Relaxed crystal structures

Fe2AlGeSi (Pmma), relaxed in r2SCAN:
{"group": "Pmma", "cell": {"a": 5.499, "b": 2.776, "c": 8.28}, "sites": [["Fe", "4j", -0.0064, 0.5, 0.1638], ["Si", "2e", 0.25, 0, 0.0063], ["Al", "2e", 0.25, 0, 0.3436], ["Ge", "2e", 0.25, 0, 0.6518]]}
